Relaxed structures from a DFT study of Co at the Σ11 (113)[1-10] symmetric tilt grain boundary in fcc Rh

They can include metastable forms and reference structures, such as a clean host or a free molecule. Learned potentials proposed many of the starting structures, and made any amorphous part.

A slab (CoRh167, net moment 6.1 μB), relaxed in r2SCAN with the first 21 atoms held:
168
Lattice="9.4061 4.4566 0 0 8.9132 0 0 0 39.15" pbc="T T F"
Rh 1.341 5.662 18.885
Rh 4.028 5.662 18.885
Rh 6.716 5.662 18.885
Rh 9.403 5.662 18.885
Rh 2.685 10.119 18.885
Rh 5.372 10.119 18.885
Rh 8.059 10.119 18.885
Rh 1.341 3.236 20.149
Rh 4.028 3.236 20.149
Rh 6.716 3.236 20.149
Rh 2.685 7.693 20.149
Rh 5.372 7.693 20.149
Rh 8.059 7.693 20.149
Rh 9.403 12.149 20.149
Rh 1.341 5.663 21.413
Rh 4.028 5.664 21.413
Rh 6.716 5.664 21.413
Rh 9.403 5.664 21.413
Rh 2.685 10.12 21.413
Rh 5.372 10.12 21.413
Rh 8.059 10.12 21.413
Rh 1.339 5.701 6.478
Rh 4.027 5.701 6.478
Rh 6.714 5.701 6.478
Rh 9.402 5.701 6.478
Rh 2.683 10.158 6.478
Rh 5.371 10.158 6.478
Rh 8.058 10.157 6.478
Rh 1.341 3.256 7.441
Rh 4.029 3.256 7.441
Rh 6.716 3.256 7.441
Rh 2.685 7.713 7.441
Rh 5.372 7.713 7.441
Rh 8.06 7.713 7.441
Rh 9.403 12.169 7.441
Rh 1.34 0.791 8.647
Rh 2.684 5.248 8.647
Rh 5.372 5.248 8.647
Rh 8.059 5.248 8.647
Rh 4.028 9.704 8.647
Rh 6.715 9.704 8.647
Rh 9.403 9.704 8.647
Rh 2.684 2.836 9.776
Rh 5.371 2.836 9.776
Rh 1.34 7.292 9.776
Rh 4.028 7.293 9.776
Rh 6.715 7.293 9.776
Rh 9.402 7.293 9.776
Rh 8.059 11.749 9.776
Rh 1.341 4.865 10.912
Rh 4.028 4.865 10.912
Rh 6.716 4.865 10.912
Rh 9.403 4.865 10.912
Rh 2.685 9.321 10.912
Rh 5.372 9.321 10.912
Rh 8.059 9.321 10.912
Rh 1.34 2.433 12.052
Rh 4.027 2.433 12.052
Rh 2.683 6.89 12.052
Rh 5.371 6.89 12.052
Rh 8.058 6.89 12.052
Rh 6.715 11.347 12.052
Rh 9.402 11.346 12.052
Rh 2.683 4.458 13.217
Rh 5.371 4.458 13.217
Rh 8.058 4.458 13.217
Rh 1.339 8.915 13.217
Rh 4.027 8.915 13.217
Rh 6.714 8.915 13.217
Rh 9.402 8.915 13.217
Rh 2.683 2.026 14.351
Rh 1.339 6.483 14.351
Rh 4.027 6.483 14.351
Rh 6.714 6.483 14.351
Rh 9.402 6.483 14.351
Rh 5.371 10.939 14.351
Rh 8.058 10.939 14.351
Rh 1.34 4.048 15.504
Rh 4.027 4.048 15.504
Rh 6.715 4.048 15.504
Rh 2.684 8.505 15.504
Rh 5.371 8.505 15.504
Rh 8.059 8.505 15.504
Rh 9.402 12.961 15.504
Rh 1.34 1.624 16.642
Rh 2.684 6.08 16.642
Rh 5.371 6.08 16.642
Rh 8.059 6.08 16.642
Rh 4.028 10.537 16.642
Rh 6.715 10.537 16.642
Rh 9.402 10.537 16.642
Rh 2.684 3.644 17.821
Rh 5.371 3.644 17.821
Rh 1.34 8.1 17.821
Rh 4.027 8.1 17.821
Rh 6.715 8.1 17.822
Rh 9.402 8.101 17.821
Rh 8.059 12.557 17.821
Rh 2.683 3.645 22.472
Rh 5.371 3.645 22.472
Rh 1.34 8.101 22.472
Rh 4.027 8.101 22.473
Rh 6.715 8.102 22.474
Rh 9.402 8.102 22.472
Rh 8.058 12.559 22.474
Rh 1.34 1.626 23.653
Rh 2.684 6.082 23.655
Rh 5.372 6.081 23.654
Rh 8.063 6.083 23.659
Rh 4.027 10.539 23.653
Rh 6.71 10.539 23.659
Rh 9.401 10.538 23.655
Rh 1.34 4.051 24.796
Rh 4.027 4.051 24.797
Rh 6.715 4.052 24.798
Rh 2.684 8.51 24.799
Rh 5.369 8.508 24.796
Rh 8.058 8.509 24.798
Rh 9.404 12.964 24.796
Rh 2.683 2.031 25.937
Rh 1.34 6.483 25.933
Rh 4.027 6.484 25.933
Rh 6.713 6.483 25.933
Rh 9.402 6.484 25.934
Rh 5.37 10.941 25.934
Rh 8.059 10.94 25.933
Rh 2.683 4.46 27.1
Rh 5.369 4.459 27.097
Rh 8.061 4.458 27.097
Rh 1.346 8.92 27.1
Rh 4.021 8.92 27.1
Rh 6.712 8.915 27.098
Rh 9.403 8.915 27.096
Rh 1.346 2.438 28.248
Rh 4.022 2.438 28.248
Rh 0 6.893 28.234
Rh 2.683 6.883 28.236
Rh 5.368 6.893 28.234
Rh 8.058 6.893 28.237
Rh 6.716 11.35 28.237
Rh 0.003 0.413 29.368
Rh 1.351 4.849 29.383
Rh 4.016 4.849 29.382
Rh 6.714 4.867 29.366
Rh 5.365 9.327 29.368
Rh 8.06 9.323 29.366
Rh 2.684 9.351 29.392
Rh 0.012 2.823 30.491
Co 2.683 2.834 30.506
Rh 5.356 2.824 30.492
Rh 1.34 7.275 30.495
Rh 4.027 7.275 30.495
Rh 6.707 7.281 30.498
Rh 8.066 11.737 30.498
Rh 1.345 0.844 31.7
Rh 2.684 5.274 31.708
Rh 5.372 5.283 31.699
Rh 8.06 5.288 31.705
Rh 6.716 9.744 31.703
Rh 9.404 9.739 31.699
Rh 4.025 9.757 31.699
Rh 1.361 3.257 32.623
Rh 4.005 3.257 32.623
Rh 6.715 3.271 32.659
Rh 0.009 7.742 32.659
Rh 2.684 7.746 32.658
Rh 5.358 7.742 32.66
Rh 8.057 7.727 32.659

A slab (CoRh167, net moment 6.1 μB), relaxed in r2SCAN with the first 21 atoms held:
168
Lattice="9.4061 4.4566 0 0 8.9132 0 0 0 39.15" pbc="T T F"
Rh 1.341 5.662 18.885
Rh 4.028 5.662 18.885
Rh 6.716 5.662 18.885
Rh 9.403 5.662 18.885
Rh 2.685 10.119 18.885
Rh 5.372 10.119 18.885
Rh 8.059 10.119 18.885
Rh 1.341 3.236 20.149
Rh 4.028 3.236 20.149
Rh 6.716 3.236 20.149
Rh 2.685 7.693 20.149
Rh 5.372 7.693 20.149
Rh 8.059 7.693 20.149
Rh 9.403 12.149 20.149
Rh 1.341 5.663 21.413
Rh 4.028 5.664 21.413
Rh 6.716 5.664 21.413
Rh 9.403 5.664 21.413
Rh 2.685 10.12 21.413
Rh 5.372 10.12 21.413
Rh 8.059 10.12 21.413
Rh 0.036 1.286 6.479
Rh 2.643 1.287 6.479
Rh 1.339 5.668 6.478
Rh 4.023 5.702 6.483
Rh 6.721 5.713 6.478
Rh 5.364 10.17 6.478
Rh 8.061 10.159 6.484
Rh 4.003 3.256 7.445
Rh 6.718 3.259 7.443
Rh 2.685 7.711 7.445
Rh 5.37 7.716 7.443
Rh 8.085 7.712 7.444
Rh 9.402 12.168 7.446
Co 1.34 3.264 7.466
Rh 0 5.243 8.645
Rh 2.68 5.242 8.645
Rh 8.068 5.249 8.644
Rh 5.376 5.252 8.645
Rh 4.017 9.706 8.643
Rh 6.71 9.707 8.645
Rh 1.34 0.796 8.65
Rh 0.007 2.84 9.766
Rh 2.673 2.84 9.766
Rh 5.364 2.836 9.775
Rh 1.34 7.301 9.776
Rh 4.026 7.293 9.776
Rh 6.722 7.293 9.775
Rh 8.06 11.749 9.777
Rh 1.34 4.869 10.908
Rh 4.03 4.863 10.911
Rh 6.716 4.861 10.91
Rh 9.4 4.869 10.918
Rh 2.687 9.325 10.918
Rh 5.37 9.318 10.91
Rh 8.057 9.319 10.911
Rh 1.34 2.435 12.049
Rh 4.034 2.431 12.062
Rh 2.684 6.888 12.052
Rh 5.369 6.889 12.053
Rh 8.051 6.888 12.061
Rh 6.716 11.346 12.052
Rh 9.402 11.345 12.052
Rh 2.684 4.456 13.214
Rh 5.373 4.458 13.216
Rh 8.059 4.456 13.22
Rh 1.339 8.916 13.216
Rh 4.026 8.912 13.22
Rh 6.711 8.915 13.216
Rh 9.401 8.913 13.215
Rh 6.716 6.484 14.349
Rh 5.369 10.94 14.349
Rh 2.682 2.025 14.352
Rh 1.339 6.482 14.35
Rh 4.027 6.481 14.351
Rh 9.403 6.482 14.352
Rh 8.058 10.938 14.351
Rh 1.34 4.048 15.503
Rh 4.027 4.049 15.504
Rh 6.715 4.048 15.505
Rh 2.683 8.504 15.505
Rh 5.371 8.505 15.505
Rh 8.059 8.505 15.504
Rh 9.403 12.961 15.505
Rh 1.34 1.623 16.644
Rh 2.684 6.08 16.641
Rh 5.373 6.08 16.64
Rh 8.058 6.08 16.643
Rh 4.028 10.536 16.642
Rh 6.713 10.537 16.64
Rh 9.402 10.536 16.641
Rh 2.684 3.644 17.822
Rh 5.371 3.644 17.821
Rh 1.34 8.1 17.821
Rh 4.028 8.1 17.822
Rh 6.715 8.101 17.821
Rh 9.402 8.101 17.822
Rh 8.058 12.556 17.822
Rh 2.683 3.645 22.473
Rh 5.371 3.645 22.473
Rh 1.34 8.102 22.473
Rh 4.027 8.102 22.473
Rh 6.715 8.102 22.473
Rh 9.402 8.102 22.473
Rh 8.058 12.559 22.473
Rh 1.34 1.626 23.656
Rh 2.683 6.082 23.656
Rh 5.371 6.082 23.655
Rh 8.059 6.082 23.656
Rh 4.027 10.539 23.656
Rh 6.715 10.539 23.655
Rh 9.402 10.539 23.655
Rh 1.34 4.052 24.798
Rh 4.027 4.052 24.798
Rh 6.715 4.052 24.797
Rh 2.683 8.509 24.798
Rh 5.371 8.509 24.797
Rh 8.059 8.509 24.798
Rh 9.402 12.966 24.798
Rh 2.683 2.028 25.936
Rh 1.339 6.485 25.936
Rh 4.027 6.485 25.936
Rh 6.714 6.484 25.936
Rh 9.402 6.485 25.936
Rh 5.37 10.941 25.936
Rh 8.058 10.941 25.936
Rh 2.683 4.46 27.097
Rh 5.371 4.46 27.097
Rh 8.058 4.46 27.097
Rh 1.339 8.917 27.097
Rh 4.027 8.917 27.097
Rh 6.714 8.917 27.097
Rh 9.402 8.917 27.097
Rh 1.34 2.435 28.241
Rh 4.028 2.435 28.241
Rh 2.684 6.892 28.241
Rh 5.372 6.892 28.241
Rh 8.059 6.892 28.241
Rh 6.715 11.348 28.241
Rh 9.403 11.348 28.241
Rh 1.34 4.863 29.372
Rh 4.028 4.863 29.372
Rh 6.715 4.863 29.372
Rh 9.402 4.863 29.372
Rh 2.684 9.32 29.372
Rh 5.371 9.32 29.372
Rh 8.059 9.32 29.372
Rh 2.684 2.819 30.505
Rh 5.371 2.819 30.505
Rh 1.34 7.275 30.505
Rh 4.028 7.275 30.505
Rh 6.715 7.275 30.505
Rh 9.402 7.275 30.505
Rh 8.059 11.732 30.505
Rh 1.341 0.826 31.71
Rh 2.685 5.282 31.71
Rh 5.372 5.282 31.71
Rh 8.06 5.282 31.71
Rh 4.029 9.739 31.71
Rh 6.716 9.739 31.71
Rh 9.403 9.739 31.71
Rh 1.339 3.272 32.673
Rh 4.027 3.272 32.673
Rh 6.714 3.272 32.673
Rh 2.683 7.729 32.673
Rh 5.37 7.729 32.673
Rh 8.058 7.729 32.673
Rh 9.402 12.185 32.673
